Relaxed structures from a DFT study of C on N's site next to P on Si's site in Si3N4 (P63/m); on the N site with 3 Si at a mean 1.74 Å

They can include metastable forms, forms that only their symmetry keeps from distorting, and reference structures, such as a clean host or a free molecule. Many lattices were held, and may come from another functional. Learned potentials proposed many of the starting structures, and made any amorphous part.

A supercell with the defect (1 C, 95 N, 1 P and 71 Si atoms, charge -1, net moment 1 μB), relaxed in HSE06:
168
Lattice="0 -13.173 0 11.4082 -6.5865 0 -3.8027 6.5865 11.6245" pbc="T T T"
N 8.628 -15.355 0.721
Si 5.393 -14.701 0.715
Si 10.033 -14.339 0.726
N 5.214 -12.971 0.717
N 8.978 -11.258 0.727
N 1.369 -11.209 0.726
Si -0.232 -10.521 0.728
Si 7.411 -10.537 0.723
N 0.003 -8.796 0.732
N 4.878 -8.771 0.731
N 7.687 -8.832 0.725
P 9.298 -8.214 0.726
Si 1.591 -8.116 0.739
Si 6.313 -7.742 0.728
C 9.045 -6.521 0.728
N 1.411 -6.387 0.735
N 5.187 -4.621 0.728
Si 3.601 -3.917 0.73
N 0.969 -2.159 0.728
N 3.792 -2.197 0.724
Si 2.395 -1.163 0.726
N 10.38 -17.577 2.197
Si 7.827 -15.87 2.174
N 6.237 -15.149 2.161
N 2.388 -13.382 2.181
N 10.011 -13.389 2.181
Si 5.181 -12.018 2.166
Si 2.206 -11.654 2.179
Si 9.822 -11.663 2.183
N 3.802 -10.976 2.171
N 6.588 -11.002 2.177
Si 4.034 -9.258 2.173
N 2.442 -8.555 2.184
N 6.198 -6.804 2.187
Si 8.998 -5.499 2.186
Si 1.381 -5.432 2.182
Si 6.032 -5.074 2.18
N 0.001 -4.397 2.182
N 2.788 -4.416 2.179
N 7.617 -4.405 2.195
Si 0.177 -2.67 2.205
N 10.023 -8.578 2.359
N 8.629 -15.348 3.627
Si 5.397 -14.693 3.604
Si 10.034 -14.332 3.632
N 5.208 -12.966 3.615
N 1.373 -11.202 3.634
N 8.972 -11.224 3.634
Si -0.218 -10.498 3.636
Si 7.397 -10.496 3.63
N 0.009 -8.781 3.642
N 4.821 -8.762 3.636
Si 1.599 -8.108 3.635
Si 6.223 -7.74 3.641
N 1.414 -6.381 3.634
N 5.18 -4.621 3.63
Si 3.595 -3.912 3.63
N 3.806 -2.195 3.622
Si 2.419 -1.16 3.634
N 7.594 -8.783 3.667
Si 9.181 -8.088 3.726
N 9.001 -6.372 3.703
N 1.028 -2.189 3.652
N 6.234 -1.961 5.048
Si 5.181 -12.012 5.064
Si 2.208 -11.651 5.084
N 3.799 -10.974 5.073
N 6.585 -10.995 5.08
Si 4.014 -9.26 5.085
N 2.431 -8.552 5.09
N -1.403 -6.793 5.085
N 6.189 -6.787 5.092
Si 1.379 -5.428 5.083
Si 8.982 -5.417 5.12
Si -1.594 -5.069 5.085
Si 6.013 -5.062 5.087
N -0.004 -4.39 5.089
N 2.786 -4.413 5.083
N 7.599 -4.379 5.109
Si 0.202 -2.669 5.101
Si 7.818 -2.668 5.077
N 2.388 -0.204 5.085
N -1.02 2.187 5.101
N -1.378 -1.968 5.166
N 8.628 -15.344 6.528
N 5.202 -12.958 6.507
N 1.374 -11.2 6.539
N 8.976 -11.208 6.538
Si -0.211 -10.494 6.548
Si 7.395 -10.491 6.534
N 0.004 -8.778 6.548
N 4.822 -8.757 6.536
Si 1.593 -8.103 6.539
Si -1.378 -7.74 6.538
Si 6.225 -7.737 6.542
N 1.408 -6.378 6.536
N 5.172 -4.617 6.54
Si 3.589 -3.908 6.535
N 3.799 -2.191 6.514
Si 5.39 -1.51 6.487
Si 2.418 -1.153 6.538
N 7.605 -8.775 6.556
Si 9.195 -8.094 6.59
N 9.008 -6.369 6.575
N 1.022 -2.181 6.553
N 6.225 -1.967 7.911
Si 5.18 -12.005 7.961
N 3.797 -10.967 7.968
N 6.585 -10.986 7.98
Si 4.016 -9.256 7.988
N 2.431 -8.548 7.99
N -1.406 -6.792 7.991
N 6.197 -6.79 7.994
Si 1.379 -5.431 7.988
Si -1.595 -5.067 7.992
Si 6.011 -5.064 7.993
N -0.003 -4.392 7.993
N 2.782 -4.413 7.987
N 7.6 -4.384 8.004
Si 0.211 -2.676 8.004
Si 7.807 -2.665 7.979
N -1.37 -1.966 8.029
N 2.383 -0.202 7.988
Si -2.425 1.166 8.018
Si 2.211 1.524 7.992
N -1.016 2.179 8.003
Si 7.388 -10.497 9.445
N 0.006 -8.782 9.448
N 4.824 -8.761 9.439
N 7.614 -8.78 9.449
Si 1.596 -8.108 9.445
Si -1.382 -7.747 9.443
Si 6.23 -7.744 9.445
N 1.408 -6.382 9.44
N -2.43 -4.618 9.443
N 5.168 -4.636 9.444
Si 3.592 -3.911 9.44
N 3.79 -2.198 9.405
Si 5.377 -1.503 9.352
Si 2.42 -1.155 9.44
N 5.197 0.214 9.378
N 1.379 1.965 9.45
N -2.775 4.402 9.429
N 1.02 -2.18 9.452
Si -2.205 -1.518 9.474
N -2.39 0.208 9.464
Si -0.206 2.674 9.454
N 6.219 -1.991 10.72
N 3.815 -10.992 10.882
N 6.577 -10.99 10.883
Si 4.024 -9.284 10.893
N 2.434 -8.563 10.892
N -1.413 -6.796 10.896
N 6.207 -6.802 10.897
Si 1.378 -5.433 10.892
Si -1.597 -5.068 10.899
Si 6.019 -5.076 10.894
N -0.001 -4.391 10.899
N 2.785 -4.417 10.892
N 7.606 -4.395 10.905
Si 0.232 -2.673 10.914
Si 7.782 -2.669 10.876
N -1.359 -1.969 10.92
N 2.395 -0.218 10.894
Si 5.195 1.087 10.894
Si -2.423 1.157 10.914
Si 2.23 1.511 10.9
N -1.014 2.173 10.906
